Relaxed structures from a DFT study of CO adsorbed on Si-terminated tetragonal MoSi2(112) precovered with 2.4 Cl per nm²

They can include metastable forms and reference structures, such as a clean host or a free molecule. Learned potentials proposed many of the starting structures, and made any amorphous part.

A slab (Cl4Mo32Si80), relaxed in rev-vdW-DF2 with the first 64 atoms held:
116
Lattice="12.8556 0 0 -0.0108 12.8556 0 0 0 25" pbc="T T F"
Si 0.033 0.033 6
Si 6.461 0.033 6
Si 3.244 3.247 6
Si 9.672 3.247 6
Si 0.028 6.461 6
Si 6.456 6.461 6
Si 3.239 9.675 6
Si 9.667 9.675 6
Si 4.03 0.817 6.673
Si 10.458 0.817 6.673
Si 0.814 4.031 6.673
Si 7.242 4.031 6.673
Si 4.025 7.245 6.673
Si 10.453 7.245 6.673
Si 0.808 10.459 6.673
Si 7.236 10.459 6.673
Mo 1.63 1.631 7.321
Mo 8.058 1.631 7.321
Mo 4.841 4.845 7.321
Mo 11.269 4.845 7.321
Mo 1.624 8.059 7.321
Mo 8.052 8.059 7.321
Mo 4.836 11.273 7.321
Mo 11.263 11.273 7.321
Si 5.657 2.445 7.968
Si 12.085 2.445 7.968
Si 2.44 5.659 7.968
Si 8.868 5.659 7.968
Si 5.652 8.873 7.968
Si 12.079 8.873 7.968
Si 2.435 12.087 7.968
Si 8.863 12.087 7.968
Si 0.015 0.015 8.641
Si 6.443 0.015 8.641
Si 3.226 3.229 8.641
Si 9.654 3.229 8.641
Si 0.01 6.443 8.641
Si 6.438 6.443 8.641
Si 3.221 9.657 8.641
Si 9.649 9.657 8.641
Mo 4.042 0.829 9.289
Mo 10.47 0.829 9.289
Mo 0.826 4.043 9.289
Mo 7.253 4.043 9.289
Mo 4.037 7.257 9.289
Mo 10.465 7.257 9.289
Mo 0.82 10.471 9.289
Mo 7.248 10.471 9.289
Si 1.642 1.643 9.937
Si 8.069 1.643 9.937
Si 4.853 4.857 9.937
Si 11.281 4.857 9.937
Si 1.636 8.071 9.937
Si 8.064 8.071 9.937
Si 4.847 11.285 9.937
Si 11.275 11.285 9.937
Si 5.639 2.427 10.609
Si 12.066 2.427 10.609
Si 2.422 5.641 10.609
Si 8.85 5.641 10.609
Si 5.633 8.855 10.609
Si 12.061 8.855 10.609
Si 2.417 12.069 10.609
Si 8.845 12.069 10.609
Mo 0.016 0.023 11.255
Mo 6.444 0.023 11.254
Mo 3.234 3.229 11.254
Mo 9.662 3.23 11.254
Mo 0.01 6.451 11.255
Mo 6.438 6.451 11.255
Mo 3.229 9.657 11.254
Mo 9.657 9.657 11.254
Si 4.026 0.814 11.845
Si 10.454 0.814 11.846
Si 0.806 4.025 11.841
Si 7.234 4.025 11.841
Si 4.021 7.242 11.846
Si 10.449 7.242 11.845
Si 0.801 10.453 11.841
Si 7.228 10.453 11.841
Si 1.642 1.626 12.753
Si 8.07 1.626 12.751
Si 4.838 4.853 12.753
Si 11.267 4.854 12.753
Si 1.636 8.054 12.752
Si 8.064 8.054 12.751
Si 4.833 11.282 12.752
Si 11.261 11.282 12.752
Mo 5.623 2.41 13.167
Mo 12.05 2.41 13.167
Mo 2.408 5.625 13.15
Mo 8.836 5.625 13.15
Mo 5.617 8.838 13.167
Mo 12.044 8.838 13.167
Mo 2.402 12.053 13.15
Mo 8.83 12.053 13.15
Si 0.026 0.033 13.849
Si 6.455 0.032 13.849
Si 9.684 3.227 13.85
Si 0.02 6.461 13.85
Si 6.449 6.461 13.849
Si 3.251 9.655 13.85
Si 9.678 9.655 13.849
Si 3.256 3.226 13.85
Si 0.8 3.968 14.298
Si 7.23 3.966 14.298
Si 0.794 10.396 14.298
Si 7.224 10.394 14.298
Si 4.009 0.731 14.453
Si 10.434 0.734 14.453
Si 4 7.162 14.453
Si 10.424 7.167 14.453
Cl 3.986 0.719 16.552
Cl 10.405 0.732 16.551
Cl 3.973 7.157 16.552
Cl 10.396 7.165 16.552
